Relaxed structures from a DFT study of the reaction O-Zr(NMe2)3* → O-Zr(NMe2)(NMeCH2)* + HNMe2 (hydrogen transfer between ligands; following O-H* + Zr(NMe2)4 → O-Zr(NMe2)3* + HNMe2; the grafted Zr is bonded to two O of the surface) on hydroxylated monoclinic ZrO2(-111), with 4.5 bridging OH per nm²

They can include metastable forms and reference structures, such as a clean host or a free molecule. Learned potentials proposed many of the starting structures, and made any amorphous part.

A slab (C4H22N2O78Zr37), relaxed in r2SCAN+rVV10 with the first 45 atoms held:
143
Lattice="11.9703 0 0 -4.9808 11.1149 0 0 0 27.5" pbc="T T F"
H 0.136 2.003 6.001
H 6.455 5.707 6.001
H 0.808 9.414 6
H 7.439 2.71 6.131
H 1.79 6.416 6.131
H -3.862 10.115 6.135
O -0.314 2.757 6.399
O 6.005 6.461 6.4
O 0.357 10.167 6.4
O 7.946 3.331 6.665
O 2.297 7.037 6.664
O -3.355 10.739 6.665
O 10.665 0.424 7.316
O 5.014 4.129 7.315
O -0.636 7.834 7.316
O 4.15 0.677 7.63
O 8.146 0.699 7.563
Zr 9.684 2.355 7.648
O -1.501 4.382 7.631
O 2.496 4.404 7.561
Zr 4.033 6.059 7.648
O -3.154 8.109 7.562
O 4.819 8.087 7.63
Zr -1.617 9.764 7.648
Zr 3.741 2.632 8.046
Zr -1.91 6.337 8.046
Zr 4.411 10.042 8.046
Zr 6.226 0.108 8.101
Zr 0.575 3.813 8.1
Zr 6.894 7.518 8.101
O 1.75 2.014 8.175
O 8.07 5.719 8.178
O 2.42 9.424 8.178
Zr 0.501 0.4 8.405
Zr 6.821 4.106 8.405
Zr 1.17 7.811 8.405
O 5.89 2.14 8.743
O 0.24 5.845 8.743
O 6.559 9.55 8.743
O -0.659 2.231 9.026
O 5.661 5.936 9.027
O 0.01 9.641 9.027
O 8.57 3.07 9.241
O 2.919 6.775 9.241
O -2.731 10.48 9.24
O 3.791 3.01 9.977
O -1.863 6.693 9.991
O 4.471 10.427 9.997
O 6.689 0.184 10.316
O 1.019 3.9 10.307
O 7.356 7.595 10.335
O 0.242 0.315 10.545
O 6.569 4.02 10.543
O 0.915 7.728 10.544
Zr 5.564 2.025 10.839
Zr -0.093 5.733 10.838
Zr 6.219 9.451 10.873
O 4.251 0.467 11.033
O 4.921 7.874 11.026
O -1.406 4.165 11.08
Zr -0.272 2.335 11.172
Zr 6.04 6.034 11.167
Zr 0.394 9.748 11.162
Zr -2.679 10.964 11.247
Zr 8.616 3.53 11.289
Zr 2.971 7.265 11.253
O 9.752 1.727 11.442
O 4.084 5.443 11.389
O -1.573 9.132 11.391
Zr 8.451 0.151 11.61
Zr 2.774 3.875 11.562
Zr -2.879 7.566 11.589
O 1.788 1.877 11.863
O 8.104 5.538 11.924
O 2.466 9.293 11.891
O 7.297 1.981 12.085
O 1.642 5.7 12.099
O -3.995 9.413 12.121
O 4.548 2.961 12.398
O -1.093 6.619 12.43
O 5.237 10.301 12.484
O -0.208 2.785 13.21
O 6.079 6.481 13.2
O 0.421 10.143 13.177
O 3.317 7.335 13.378
O -2.32 11.078 13.386
O 8.925 3.595 13.554
O 8.155 0.07 13.729
O 2.439 3.75 13.666
O -3.23 7.452 13.679
Zr 1.529 1.768 14.012
Zr 2.171 9.188 14.013
Zr 7.815 5.456 14.057
O 0.27 0.164 14.33
Zr 2.146 5.798 14.308
Zr -3.531 9.486 14.308
Zr 7.613 2.013 14.38
Zr 4.539 3.249 14.35
Zr -1.054 6.989 14.36
O 0.95 7.596 14.351
O 5.657 1.42 14.469
O 6.561 3.849 14.463
Zr 5.295 10.626 14.507
Zr -1.229 3.667 14.795
O 0.202 5.212 14.801
O 4.171 5.224 14.773
Zr 4.961 7.222 14.782
O -1.474 8.917 14.758
O 6.511 8.879 14.843
Zr -0.7 10.954 14.765
O 9.879 1.633 15.013
O 3.987 9.109 15.038
O -2.329 5.498 15.074
O 3.279 1.788 15.161
O 0.471 2.563 15.75
O 1.105 10.112 15.74
O 6.698 6.298 15.776
O 3.02 6.82 16.044
O -2.567 10.539 16.018
H 1.601 10.848 16.138
H 7.205 6.929 16.297
H 2.002 0.201 16.408
O 7.605 1.622 16.411
H 0.978 3.058 16.399
H 2.553 7.572 16.426
Zr 9.436 1.608 17.018
N 5.304 10.735 17.085
H 0.181 0.589 17.199
H -0.876 4.355 17.17
H 9.337 4.625 17.249
C 10.111 3.845 17.26
H 7.266 9.938 17.29
H 5.046 8.665 17.493
H 3.556 9.609 17.461
C 6.676 10.811 17.594
C 4.607 9.642 17.752
N 9.999 2.98 18.403
H 6.699 10.865 18.691
H 4.674 9.735 18.845
H 8.875 4.313 19.591
C 9.711 3.602 19.67
H -1.394 4.16 20.051
H 9.45 2.847 20.416

A slab (C4H22N2O78Zr37), relaxed in r2SCAN+rVV10 with the first 45 atoms held:
143
Lattice="11.9703 0 0 -4.9808 11.1149 0 0 0 27.5" pbc="T T F"
H 0.136 2.003 6.001
H 6.455 5.707 6.001
H 0.808 9.414 6
H 7.439 2.71 6.131
H 1.79 6.416 6.131
H -3.862 10.115 6.135
O -0.314 2.757 6.399
O 6.005 6.461 6.4
O 0.357 10.167 6.4
O 7.946 3.331 6.665
O 2.297 7.037 6.664
O -3.355 10.739 6.665
O 10.665 0.424 7.316
O 5.014 4.129 7.315
O -0.636 7.834 7.316
O 4.15 0.677 7.63
O 8.146 0.699 7.563
Zr 9.684 2.355 7.648
O -1.501 4.382 7.631
O 2.496 4.404 7.561
Zr 4.033 6.059 7.648
O -3.154 8.109 7.562
O 4.819 8.087 7.63
Zr -1.617 9.764 7.648
Zr 3.741 2.632 8.046
Zr -1.91 6.337 8.046
Zr 4.411 10.042 8.046
Zr 6.226 0.108 8.101
Zr 0.575 3.813 8.1
Zr 6.894 7.518 8.101
O 1.75 2.014 8.175
O 8.07 5.719 8.178
O 2.42 9.424 8.178
Zr 0.501 0.4 8.405
Zr 6.821 4.106 8.405
Zr 1.17 7.811 8.405
O 5.89 2.14 8.743
O 0.24 5.845 8.743
O 6.559 9.55 8.743
O -0.659 2.231 9.026
O 5.661 5.936 9.027
O 0.01 9.641 9.027
O 8.57 3.07 9.241
O 2.919 6.775 9.241
O -2.731 10.48 9.24
O 3.792 3.012 9.978
O -1.861 6.695 9.993
O 4.47 10.43 9.993
O 6.688 0.183 10.315
O 1.021 3.904 10.307
O 7.355 7.59 10.334
O 0.241 0.316 10.544
O 6.57 4.022 10.543
O 0.914 7.727 10.544
Zr 5.565 2.025 10.839
Zr -0.093 5.734 10.84
Zr 6.218 9.451 10.871
O 4.252 0.468 11.033
O 4.92 7.874 11.026
O -1.408 4.167 11.069
Zr -0.272 2.336 11.165
Zr 6.04 6.035 11.167
Zr 0.394 9.748 11.166
Zr -2.679 10.961 11.246
Zr 8.617 3.529 11.289
Zr 2.97 7.268 11.254
O 9.755 1.729 11.447
O 4.082 5.446 11.389
O -1.57 9.128 11.392
Zr 8.448 0.151 11.604
Zr 2.775 3.878 11.564
Zr -2.878 7.564 11.589
O 1.793 1.877 11.855
O 8.105 5.537 11.928
O 2.46 9.294 11.894
O 7.297 1.982 12.083
O 1.643 5.702 12.107
O -3.993 9.407 12.109
O 4.555 2.97 12.401
O -1.092 6.612 12.442
O 5.222 10.297 12.472
O -0.195 2.826 13.193
O 6.079 6.471 13.202
O 0.416 10.145 13.184
O 3.32 7.343 13.382
O -2.307 11.072 13.38
O 8.927 3.597 13.557
O 8.152 0.066 13.721
O 2.441 3.752 13.669
O -3.224 7.454 13.684
Zr 1.539 1.761 13.996
Zr 2.171 9.194 14.024
Zr 7.814 5.459 14.055
O 0.257 0.174 14.232
Zr 2.152 5.801 14.312
O 0.947 7.591 14.346
Zr -3.55 9.491 14.305
Zr 7.621 2 14.392
Zr 4.548 3.25 14.353
Zr -1.056 7.001 14.371
O 5.658 1.42 14.47
O 6.574 3.848 14.508
Zr 5.292 10.651 14.493
Zr -1.211 3.677 14.776
O 0.207 5.212 14.849
O 4.173 5.228 14.772
Zr 4.958 7.237 14.783
O -1.483 8.923 14.795
O 6.502 8.887 14.812
Zr -0.706 10.955 14.771
O 9.873 1.624 15
O -2.322 5.49 15.08
O 3.98 9.123 15.06
O 3.284 1.788 15.155
O 0.479 2.544 15.721
O 1.09 10.109 15.739
O 6.703 6.324 15.776
O 3.033 6.831 16.044
O -2.669 10.553 16.007
H 1.604 10.816 16.167
H 1.037 3.089 16.283
H 7.197 6.988 16.269
H 1.858 0.191 16.403
O 7.633 1.574 16.404
H 2.587 7.593 16.432
Zr 9.474 1.511 17.034
H 8.146 4.196 16.977
H 5.233 9.6 17.085
N 10.182 3.578 17.181
C 5.627 10.617 17.201
H 6.728 10.579 17.173
H 9.242 5.462 17.521
C 9.024 4.392 17.597
H -0.188 4.872 17.751
H 0.1 3.14 18.047
C -0.657 3.924 18.051
N 10.066 0.146 18.386
H 8.753 4.182 18.643
H -0.992 4.039 19.089
H 4.366 9.54 19.365
C 4.927 10.463 19.571
H 5.898 10.163 19.989
H 4.39 11.023 20.341

A slab (C4H22N2O78Zr37), relaxed in r2SCAN+rVV10 with the first 45 atoms held:
143
Lattice="11.9703 0 0 -4.9808 11.1149 0 0 0 27.5" pbc="T T F"
H 0.136 2.003 6.001
H 6.455 5.707 6.001
H 0.808 9.414 6
H 7.439 2.71 6.131
H 1.79 6.416 6.131
H -3.862 10.115 6.135
O -0.314 2.757 6.399
O 6.005 6.461 6.4
O 0.357 10.167 6.4
O 7.946 3.331 6.665
O 2.297 7.037 6.664
O -3.355 10.739 6.665
O 10.665 0.424 7.316
O 5.014 4.129 7.315
O -0.636 7.834 7.316
O 4.15 0.677 7.63
O 8.146 0.699 7.563
Zr 9.684 2.355 7.648
O -1.501 4.382 7.631
O 2.496 4.404 7.561
Zr 4.033 6.059 7.648
O -3.154 8.109 7.562
O 4.819 8.087 7.63
Zr -1.617 9.764 7.648
Zr 3.741 2.632 8.046
Zr -1.91 6.337 8.046
Zr 4.411 10.042 8.046
Zr 6.226 0.108 8.101
Zr 0.575 3.813 8.1
Zr 6.894 7.518 8.101
O 1.75 2.014 8.175
O 8.07 5.719 8.178
O 2.42 9.424 8.178
Zr 0.501 0.4 8.405
Zr 6.821 4.106 8.405
Zr 1.17 7.811 8.405
O 5.89 2.14 8.743
O 0.24 5.845 8.743
O 6.559 9.55 8.743
O -0.659 2.231 9.026
O 5.661 5.936 9.027
O 0.01 9.641 9.027
O 8.57 3.07 9.241
O 2.919 6.775 9.241
O -2.731 10.48 9.24
O 3.791 3.009 9.977
O -1.864 6.691 9.991
O 4.47 10.425 9.998
O 6.689 0.184 10.316
O 1.018 3.901 10.309
O 7.356 7.594 10.335
O 0.242 0.316 10.547
O 6.569 4.019 10.542
O 0.915 7.728 10.543
Zr 5.564 2.026 10.839
Zr -0.093 5.732 10.838
Zr 6.22 9.45 10.87
O 4.251 0.468 11.034
O 4.922 7.874 11.026
O -1.405 4.163 11.088
Zr -0.272 2.338 11.184
Zr 6.04 6.033 11.163
Zr 0.393 9.747 11.16
Zr -2.68 10.966 11.246
Zr 8.618 3.523 11.292
Zr 2.971 7.265 11.252
O 9.751 1.724 11.442
O 4.083 5.444 11.384
O -1.574 9.133 11.387
Zr 8.447 0.15 11.609
Zr 2.774 3.876 11.561
Zr -2.877 7.567 11.587
O 1.79 1.879 11.862
O 8.108 5.532 11.922
O 2.467 9.292 11.89
O 7.295 1.98 12.087
O 1.642 5.701 12.1
O -3.995 9.413 12.121
O 4.552 2.97 12.397
O -1.091 6.624 12.428
O 5.237 10.3 12.482
O -0.21 2.777 13.224
O 6.076 6.469 13.194
O 0.42 10.135 13.175
O 3.315 7.332 13.377
O -2.321 11.076 13.383
O 8.921 3.581 13.573
O 8.153 0.067 13.727
O 2.441 3.752 13.665
O -3.234 7.45 13.675
Zr 1.525 1.771 14.01
Zr 7.815 5.45 14.042
Zr 2.169 9.187 14.012
O 0.271 0.161 14.339
Zr 2.145 5.797 14.31
Zr -3.528 9.486 14.304
O 5.652 1.417 14.45
Zr 7.606 2.006 14.389
Zr 4.538 3.248 14.35
Zr -1.055 6.986 14.359
O 0.95 7.594 14.356
O 6.561 3.849 14.491
Zr 5.296 10.617 14.498
O 0.199 5.214 14.803
O 4.171 5.224 14.774
Zr 4.958 7.218 14.776
O -1.476 8.914 14.752
O 6.511 8.87 14.834
Zr -0.701 10.954 14.761
Zr -1.219 3.678 14.852
O 3.986 9.106 15.036
O 9.863 1.596 15.054
O -2.332 5.5 15.068
O 3.282 1.789 15.16
O 0.496 2.577 15.742
O 1.104 10.117 15.737
O 6.704 6.31 15.773
O 3.024 6.821 16.043
O -2.554 10.538 16.017
H 1.596 10.86 16.129
H 7.205 6.995 16.228
H 2.024 0.207 16.404
O 7.562 1.607 16.424
H 0.989 3.085 16.393
H 2.559 7.575 16.422
H 8.307 4.625 16.75
Zr 9.404 1.542 17.038
N 10.177 3.605 17.056
N 5.309 10.708 17.101
H 0.238 0.435 17.171
H 7.215 9.779 17.238
C 8.971 4.294 17.54
H 4.916 8.652 17.484
H 3.494 9.689 17.483
C 6.693 10.686 17.569
C 4.55 9.652 17.763
H -0.196 2.653 18.123
C -1.249 2.914 18.246
H 8.379 3.634 18.209
H 9.252 5.154 18.157
H 6.749 10.726 18.665
H 4.635 9.727 18.856
H -1.398 3.496 19.155

A slab (C4H22N2O78Zr37), relaxed in r2SCAN+rVV10 with the first 45 atoms held:
143
Lattice="11.9703 0 0 -4.9808 11.1149 0 0 0 27.5" pbc="T T F"
H 0.136 2.003 6.001
H 6.455 5.707 6.001
H 0.808 9.414 6
H 7.439 2.71 6.131
H 1.79 6.416 6.131
H -3.862 10.115 6.135
O -0.314 2.757 6.399
O 6.005 6.461 6.4
O 0.357 10.167 6.4
O 7.946 3.331 6.665
O 2.297 7.037 6.664
O -3.355 10.739 6.665
O 10.665 0.424 7.316
O 5.014 4.129 7.315
O -0.636 7.834 7.316
O 4.15 0.677 7.63
O 8.146 0.699 7.563
Zr 9.684 2.355 7.648
O -1.501 4.382 7.631
O 2.496 4.404 7.561
Zr 4.033 6.059 7.648
O -3.154 8.109 7.562
O 4.819 8.087 7.63
Zr -1.617 9.764 7.648
Zr 3.741 2.632 8.046
Zr -1.91 6.337 8.046
Zr 4.411 10.042 8.046
Zr 6.226 0.108 8.101
Zr 0.575 3.813 8.1
Zr 6.894 7.518 8.101
O 1.75 2.014 8.175
O 8.07 5.719 8.178
O 2.42 9.424 8.178
Zr 0.501 0.4 8.405
Zr 6.821 4.106 8.405
Zr 1.17 7.811 8.405
O 5.89 2.14 8.743
O 0.24 5.845 8.743
O 6.559 9.55 8.743
O -0.659 2.231 9.026
O 5.661 5.936 9.027
O 0.01 9.641 9.027
O 8.57 3.07 9.241
O 2.919 6.775 9.241
O -2.731 10.48 9.24
O 3.791 3.01 9.977
O -1.863 6.693 9.991
O 4.471 10.427 9.997
O 6.689 0.183 10.316
O 1.019 3.9 10.307
O 7.356 7.595 10.335
O 0.242 0.315 10.545
O 6.569 4.02 10.543
O 0.915 7.728 10.544
Zr 5.564 2.025 10.839
Zr -0.093 5.733 10.838
Zr 6.219 9.45 10.873
O 4.251 0.467 11.033
O 4.921 7.874 11.026
O -1.405 4.165 11.08
Zr -0.272 2.335 11.172
Zr 6.04 6.034 11.167
Zr 0.394 9.747 11.162
Zr -2.68 10.964 11.247
Zr 8.616 3.53 11.289
Zr 2.971 7.265 11.253
O 9.752 1.727 11.442
O 4.084 5.443 11.389
O -1.573 9.132 11.39
Zr 8.45 0.151 11.61
Zr 2.773 3.875 11.562
Zr -2.879 7.566 11.589
O 1.788 1.877 11.864
O 8.104 5.537 11.924
O 2.466 9.293 11.891
O 7.297 1.981 12.085
O 1.642 5.7 12.099
O -3.995 9.413 12.122
O 4.548 2.962 12.398
O -1.093 6.619 12.43
O 5.237 10.301 12.484
O -0.209 2.785 13.21
O 6.079 6.48 13.2
O 0.421 10.143 13.177
O 3.317 7.335 13.378
O -2.32 11.077 13.386
O 8.924 3.596 13.554
O 8.154 0.07 13.729
O 2.439 3.751 13.667
O -3.23 7.452 13.679
Zr 1.528 1.768 14.013
Zr 2.171 9.188 14.013
Zr 7.815 5.456 14.057
O 0.27 0.164 14.331
Zr 2.146 5.798 14.309
Zr -3.531 9.486 14.308
Zr 7.612 2.013 14.379
Zr 4.539 3.249 14.351
Zr -1.054 6.988 14.36
O 0.95 7.596 14.352
O 5.656 1.42 14.468
O 6.56 3.849 14.462
Zr 5.295 10.625 14.507
Zr -1.23 3.667 14.796
O 0.202 5.212 14.801
O 4.171 5.224 14.773
Zr 4.962 7.222 14.782
O -1.474 8.916 14.758
O 6.511 8.878 14.842
Zr -0.701 10.954 14.764
O 9.879 1.633 15.013
O 3.987 9.109 15.038
O -2.329 5.498 15.074
O 3.278 1.788 15.162
O 1.104 10.112 15.74
O 0.469 2.564 15.751
O 6.698 6.298 15.775
O 3.022 6.821 16.044
O -2.567 10.538 16.018
H 1.601 10.849 16.137
H 7.206 6.928 16.296
H 2.002 0.2 16.408
O 7.602 1.621 16.41
H 0.976 3.059 16.4
H 2.556 7.575 16.424
Zr 9.433 1.608 17.019
N 5.304 10.737 17.085
H 0.185 0.582 17.203
H -0.884 4.357 17.168
H 9.329 4.623 17.247
C 10.105 3.845 17.26
H 7.261 9.93 17.295
H 5.03 8.671 17.5
H 3.547 9.626 17.46
C 6.675 10.807 17.597
C 4.597 9.652 17.754
N 9.995 2.981 18.405
H 6.696 10.861 18.694
H 4.661 9.749 18.847
H 8.864 4.313 19.588
C 9.704 3.606 19.67
H -1.404 4.17 20.05
H 9.446 2.853 20.419

A slab (C4H22N2O78Zr37), relaxed in r2SCAN+rVV10 with the first 45 atoms held:
143
Lattice="11.9703 0 0 -4.9808 11.1149 0 0 0 27.5" pbc="T T F"
H 0.136 2.003 6.001
H 6.455 5.707 6.001
H 0.808 9.414 6
H 7.439 2.71 6.131
H 1.79 6.416 6.131
H -3.862 10.115 6.135
O -0.314 2.757 6.399
O 6.005 6.461 6.4
O 0.357 10.167 6.4
O 7.946 3.331 6.665
O 2.297 7.037 6.664
O -3.355 10.739 6.665
O 10.665 0.424 7.316
O 5.014 4.129 7.315
O -0.636 7.834 7.316
O 4.15 0.677 7.63
O 8.146 0.699 7.563
Zr 9.684 2.355 7.648
O -1.501 4.382 7.631
O 2.496 4.404 7.561
Zr 4.033 6.059 7.648
O -3.154 8.109 7.562
O 4.819 8.087 7.63
Zr -1.617 9.764 7.648
Zr 3.741 2.632 8.046
Zr -1.91 6.337 8.046
Zr 4.411 10.042 8.046
Zr 6.226 0.108 8.101
Zr 0.575 3.813 8.1
Zr 6.894 7.518 8.101
O 1.75 2.014 8.175
O 8.07 5.719 8.178
O 2.42 9.424 8.178
Zr 0.501 0.4 8.405
Zr 6.821 4.106 8.405
Zr 1.17 7.811 8.405
O 5.89 2.14 8.743
O 0.24 5.845 8.743
O 6.559 9.55 8.743
O -0.659 2.231 9.026
O 5.661 5.936 9.027
O 0.01 9.641 9.027
O 8.57 3.07 9.241
O 2.919 6.775 9.241
O -2.731 10.48 9.24
O 3.79 3.008 9.976
O -1.86 6.698 9.993
O 4.47 10.428 9.999
O 6.69 0.182 10.318
O 1.021 3.903 10.306
O 7.356 7.597 10.339
O 0.243 0.315 10.545
O 6.568 4.019 10.543
O 0.916 7.728 10.545
Zr 5.566 2.022 10.838
Zr -0.092 5.735 10.838
Zr 6.212 9.456 10.888
O 4.251 0.467 11.038
O 4.919 7.873 11.026
O -1.407 4.167 11.062
Zr -0.275 2.336 11.16
Zr 6.041 6.037 11.166
Zr 0.398 9.748 11.163
Zr -2.678 10.959 11.245
Zr 8.617 3.533 11.283
Zr 2.971 7.267 11.254
O 9.754 1.731 11.442
O 4.081 5.446 11.387
O -1.57 9.129 11.391
Zr 8.466 0.142 11.62
Zr 2.775 3.879 11.56
Zr -2.878 7.564 11.59
O 1.782 1.878 11.86
O 8.104 5.542 11.917
O 2.467 9.292 11.898
O 7.3 1.978 12.082
O 1.641 5.703 12.104
O -3.991 9.411 12.125
O 4.546 2.968 12.393
O -1.095 6.603 12.441
O 5.235 10.3 12.494
O -0.22 2.812 13.201
O 6.076 6.469 13.198
O 0.422 10.136 13.18
O 3.32 7.343 13.384
O -2.325 11.076 13.385
O 8.928 3.607 13.534
O 8.161 0.065 13.746
O 2.435 3.752 13.666
O -3.226 7.44 13.687
Zr 1.531 1.767 13.995
Zr 7.812 5.46 14.047
Zr 2.174 9.188 14.023
O 0.262 0.181 14.349
Zr 7.616 2.022 14.349
Zr 4.539 3.246 14.345
Zr 2.148 5.801 14.312
O 0.946 7.589 14.344
Zr -3.54 9.487 14.306
O 5.649 1.421 14.439
Zr -1.057 6.983 14.37
O 6.561 3.858 14.463
Zr 5.284 10.632 14.575
Zr -1.224 3.662 14.784
O 4.17 5.224 14.768
Zr 4.96 7.229 14.786
O -1.477 8.909 14.753
O 6.511 8.858 14.787
Zr -0.698 10.953 14.759
O 0.202 5.212 14.851
O 9.831 1.679 15.056
O -2.329 5.468 15.101
O 3.975 9.106 15.081
O 3.274 1.785 15.157
O 0.503 2.616 15.717
O 1.089 10.107 15.74
O 6.701 6.306 15.778
O 3.023 6.815 16.048
O -2.568 10.523 16.025
H 1.058 3.217 16.222
H 1.594 10.812 16.178
H 7.199 6.976 16.258
H 2.026 0.194 16.422
O 7.544 1.696 16.372
H 2.581 7.577 16.439
H 0.26 0.642 16.816
N 5.38 10.795 16.888
Zr 9.317 1.555 17.082
H 8.115 4.205 17.133
N 10.141 3.56 17.334
C 11.579 0.144 17.528
H 9.252 5.49 17.513
H 3.568 9.934 17.575
C 9.016 4.438 17.707
H -0.255 4.927 17.768
C 4.377 10.575 17.93
H 7.128 10.443 18.033
H 0.128 3.216 18.059
C -0.661 3.966 18.116
H 11.359 0.877 18.35
H 8.778 4.342 18.777
H 4.797 10.2 18.864
H -0.922 4.092 19.175
